Relaxed surfaces of Sb8Ni8Mg18ZnGaTe12 (Pm)

Miller indices refer to the conventional cell with roughly a = 7.3 Å, b = 4.2 Å, c = 34.6 Å, beta = 94.1°. A slab's termination, or an adsorbate's site, needn't be the most stable one. Unless it was free, the lattice is the bulk crystal's, which may come from another functional.

A (001) slab with CO added as an adsorbate (CGa2Mg36Ni16OSb16Te24Zn2), relaxed in RPBE with the first 86 atoms held:
98
Lattice="7.4565 0 0 0 8.6062 0 0 0 49.5018" pbc="T T F"
Te 2.986 1.6 5.461
Te 6.708 4.852 5.462
Mg 4.885 3.164 6.744
Mg 1.158 3.287 6.735
Mg 2.556 0.132 7.843
Mg 6.283 6.32 7.844
Te 4.957 0 9.31
Te 1.23 2.152 9.302
Te 4.957 4.303 9.31
Te 1.23 6.455 9.302
Mg 2.475 0 11.013
Mg 6.202 2.152 11.012
Mg 2.475 4.303 11.013
Mg 6.202 6.455 11.012
Te 7.447 0 12.765
Te 3.718 2.152 12.769
Te 7.447 4.303 12.765
Te 3.718 6.455 12.769
Mg 2.475 0 14.475
Mg 6.202 2.152 14.475
Mg 2.475 4.303 14.475
Mg 6.202 6.455 14.475
Te 4.96 0 16.23
Te 1.231 2.152 16.229
Te 4.96 4.303 16.23
Te 1.231 6.455 16.229
Mg 2.474 0 17.938
Mg 6.202 2.152 17.938
Mg 2.474 4.303 17.938
Mg 6.202 6.455 17.938
Te 7.445 0 19.694
Te 3.716 2.152 19.693
Te 7.445 4.303 19.694
Te 3.716 6.455 19.693
Mg 2.473 0 21.4
Mg 6.201 2.152 21.4
Mg 2.473 4.303 21.4
Mg 6.201 6.455 21.4
Te 4.958 0 23.159
Te 1.229 2.152 23.159
Te 4.958 4.303 23.159
Te 1.229 6.455 23.159
Mg 2.474 0 24.83
Mg 6.201 2.152 24.833
Mg 2.474 4.303 24.83
Mg 6.201 6.455 24.833
Sb 7.447 0 26.757
Sb 3.719 2.152 26.76
Sb 7.447 4.303 26.757
Sb 3.719 6.455 26.76
Ni 2.477 0 27.511
Ni 6.205 2.152 27.518
Ni 2.477 4.303 27.511
Ni 6.205 6.455 27.518
Mg 4.962 0 28.518
Mg 1.235 2.152 28.514
Mg 4.962 4.303 28.518
Mg 1.235 6.455 28.514
Sb 2.484 0 30.294
Sb 6.21 2.152 30.297
Sb 2.484 4.303 30.294
Sb 6.21 6.455 30.297
Ni 4.971 0 31.187
Ni 1.247 2.152 31.177
Ni 4.971 4.303 31.187
Ni 1.247 6.455 31.177
Mg 0.002 0 32.115
Mg 3.729 2.152 32.121
Mg 0.002 4.303 32.115
Mg 3.729 6.455 32.121
Sb 4.968 0 33.862
Sb 1.251 2.152 33.86
Sb 4.968 4.303 33.862
Sb 1.251 6.455 33.86
Ni 0.011 0 34.787
Ni 3.728 2.152 34.816
Ni 0.011 4.303 34.787
Ni 3.728 6.455 34.816
Mg 6.219 2.152 35.648
Mg 6.219 6.455 35.648
Mg 2.485 0 35.71
Mg 2.485 4.303 35.71
Sb 7.405 0 37.397
Sb 3.765 2.152 37.445
Sb 7.405 4.303 37.397
Sb 3.765 6.455 37.445
Ni 6.241 6.488 38.323
Ni 2.45 0.071 38.401
Ni 2.474 4.271 38.429
Ni 6.214 2.078 38.656
Ga 1.309 2.158 39.08
Zn 4.965 4.382 39.172
Zn 4.872 8.31 39.448
Ga 1.502 5.931 39.916
C 6.109 2.05 40.43
Te 6.307 6.189 40.877
Te 2.538 8.313 40.934
O 6.096 2.052 41.595
